Relaxed structures: Fm-3m NbC(100) on P4/mmm FePt(101)

6 cells of NbC(100) on 5 of FePt(101), with [001] along [10-1]; the film is strained by +2.9% and +1.6% in the plane and −0.5% along its normal. The learned potential PET-MAD placed the film on the substrate, for up to three pairs of terminations. DFT then relaxed up to 6 Å on each side of the interface, with the rest of the substrate held and the rest of the film rigid, and the same atoms of each slab alone.

The interface (36 C, 30 Fe, 36 Nb and 30 Pt atoms), relaxed in r2SCAN+rVV10:
132
Lattice="0 4.6038 0 -13.636 0 0 0 0 38.4" pbc="T T F"
Fe -10.909 1.13 7.059
Fe -8.182 1.13 7.059
Fe -5.454 1.13 7.059
Fe -2.727 1.13 7.059
Fe 0 1.13 7.059
Pt -12.272 3.432 7.059
Pt -9.545 3.432 7.059
Pt -6.818 3.432 7.059
Pt -4.091 3.432 7.059
Pt -1.364 3.432 7.059
Pt -12.272 0.444 9.256
Pt -9.545 0.444 9.256
Pt -6.818 0.444 9.256
Pt -4.091 0.444 9.256
Pt -1.364 0.444 9.256
Fe -10.909 2.746 9.256
Fe -8.182 2.746 9.256
Fe -5.454 2.746 9.256
Fe -2.727 2.746 9.256
Fe 0 2.746 9.256
Pt -12.272 2.059 11.453
Pt -9.545 2.059 11.453
Pt -6.818 2.059 11.453
Pt -4.091 2.059 11.453
Pt -1.364 2.059 11.453
Fe -10.909 4.361 11.453
Fe -8.182 4.361 11.453
Fe -5.454 4.361 11.453
Fe -2.727 4.361 11.453
Fe 0 4.361 11.453
Fe -8.209 1.366 13.649
Fe -5.438 1.362 13.633
Fe -2.743 1.365 13.634
Pt -6.823 3.657 13.611
Pt -1.361 3.663 13.612
Fe -13.614 1.367 13.651
Fe -10.912 1.367 13.661
Pt -12.268 3.676 13.683
Pt -9.553 3.678 13.684
Pt -4.091 3.664 13.653
Pt -6.818 0.653 15.755
Pt -1.369 0.655 15.761
Fe -8.151 2.97 15.836
Fe -5.482 2.966 15.823
Fe -2.694 2.964 15.83
Fe -0.042 2.959 15.837
Pt -12.273 0.708 15.906
Pt -9.549 0.715 15.911
Pt -4.095 0.667 15.851
Fe -10.915 3.028 15.918
Fe -0.109 4.46 17.933
Pt -6.785 2.147 17.988
Pt -1.398 2.102 18.028
Pt -4.094 2.366 17.983
Fe -8.084 4.505 17.955
Fe -5.413 4.56 18.026
Fe -2.799 4.561 18.029
Pt -12.328 2.415 18.083
Pt -9.495 2.444 18.085
Fe -10.895 0.215 18.259
C -4.15 3.337 20.023
C -6.415 0.995 20.06
C -1.886 0.993 20.067
C -13.212 3.317 20.07
C -8.71 3.302 20.073
C -10.958 0.876 20.184
Nb -13.24 0.97 20.332
Nb -8.688 0.969 20.345
Nb -1.869 3.359 20.347
Nb -4.155 0.97 20.357
Nb -10.958 3.251 20.361
Nb -6.436 3.359 20.353
C -13.244 0.99 22.448
Nb -10.967 0.961 22.457
C -8.689 0.989 22.457
Nb -6.415 0.996 22.463
C -4.149 1.008 22.464
Nb -1.881 0.997 22.455
Nb -13.243 3.292 22.458
C -10.966 3.271 22.472
Nb -8.688 3.29 22.467
C -6.418 3.292 22.462
Nb -4.152 3.309 22.462
C -1.881 3.293 22.456
Nb -13.234 0.985 24.649
Nb -4.147 0.989 24.643
Nb -6.424 3.296 24.647
Nb -1.873 3.296 24.646
C -10.968 0.982 24.675
Nb -8.701 0.985 24.652
C -6.423 0.988 24.666
C -1.874 0.989 24.663
C -13.239 3.29 24.664
Nb -10.969 3.292 24.659
C -8.695 3.289 24.668
C -4.148 3.298 24.662
C -13.24 0.988 26.889
Nb -10.967 0.988 26.889
C -8.694 0.988 26.889
Nb -6.422 0.988 26.889
C -4.149 0.988 26.889
Nb -1.876 0.988 26.889
Nb -13.24 3.29 26.889
C -10.967 3.29 26.889
Nb -8.694 3.29 26.889
C -6.422 3.29 26.889
Nb -4.149 3.29 26.889
C -1.876 3.29 26.889
Nb -13.239 0.99 29.077
C -10.967 0.989 29.136
Nb -8.694 0.99 29.077
C -6.421 0.989 29.136
Nb -4.148 0.99 29.077
C -1.876 0.989 29.136
C -13.239 3.291 29.136
Nb -10.966 3.292 29.077
C -8.694 3.291 29.136
Nb -6.421 3.292 29.077
C -4.149 3.291 29.136
Nb -1.876 3.292 29.077
Nb -10.967 0.991 31.181
Nb -6.421 0.991 31.181
Nb -1.876 0.991 31.181
Nb -13.239 3.293 31.181
Nb -8.694 3.293 31.181
Nb -4.149 3.293 31.181
C -13.238 0.988 31.381
C -8.693 0.988 31.381
C -4.147 0.988 31.381
C -10.965 3.29 31.381
C -6.42 3.29 31.381
C -1.875 3.29 31.381

The strained slab of Fm-3m NbC(100) alone (36 C and 36 Nb atoms), relaxed in r2SCAN+rVV10:
72
Lattice="0 4.6038 0 -13.636 0 0 0 0 25.6" pbc="T T F"
C -11.106 1.08 7.223
C -6.56 1.08 7.223
C -2.015 1.08 7.223
C -13.378 3.382 7.223
C -8.833 3.382 7.223
C -4.288 3.382 7.223
Nb -13.378 1.08 7.383
Nb -8.833 1.08 7.383
Nb -4.287 1.08 7.383
Nb -11.105 3.382 7.383
Nb -6.56 3.382 7.383
Nb -2.015 3.382 7.383
C -13.378 1.08 9.44
C -8.833 1.08 9.44
C -4.288 1.08 9.44
C -11.106 3.382 9.44
C -6.56 3.382 9.44
C -2.015 3.382 9.44
Nb -11.106 1.08 9.496
Nb -6.56 1.08 9.496
Nb -2.015 1.08 9.496
Nb -13.378 3.382 9.496
Nb -8.833 3.382 9.496
Nb -4.288 3.382 9.496
Nb -13.379 1.081 11.667
C -11.106 1.08 11.707
Nb -8.833 1.081 11.667
C -6.561 1.08 11.707
Nb -4.288 1.081 11.667
C -2.015 1.08 11.707
C -13.379 3.382 11.707
Nb -11.106 3.383 11.667
C -8.833 3.382 11.707
Nb -6.561 3.383 11.667
C -4.288 3.382 11.707
Nb -2.015 3.383 11.667
C -13.378 1.08 13.915
Nb -11.106 1.08 13.915
C -8.833 1.08 13.915
Nb -6.56 1.08 13.915
C -4.288 1.08 13.915
Nb -2.015 1.08 13.915
Nb -13.378 3.382 13.915
C -11.106 3.382 13.915
Nb -8.833 3.382 13.915
C -6.56 3.382 13.915
Nb -4.288 3.382 13.915
C -2.015 3.382 13.915
Nb -13.377 1.082 16.102
Nb -8.832 1.082 16.102
Nb -4.287 1.082 16.102
Nb -11.105 3.384 16.102
Nb -6.559 3.384 16.102
Nb -2.014 3.384 16.102
C -11.105 1.082 16.161
C -6.56 1.082 16.161
C -2.015 1.082 16.161
C -13.378 3.384 16.161
C -8.833 3.384 16.161
C -4.287 3.384 16.161
Nb -11.105 1.083 18.207
Nb -6.56 1.083 18.207
Nb -2.015 1.083 18.207
Nb -13.378 3.385 18.207
Nb -8.833 3.385 18.207
Nb -4.287 3.385 18.207
C -13.377 1.08 18.407
C -8.831 1.08 18.407
C -4.286 1.08 18.407
C -11.104 3.382 18.407
C -6.559 3.382 18.407
C -2.013 3.382 18.407
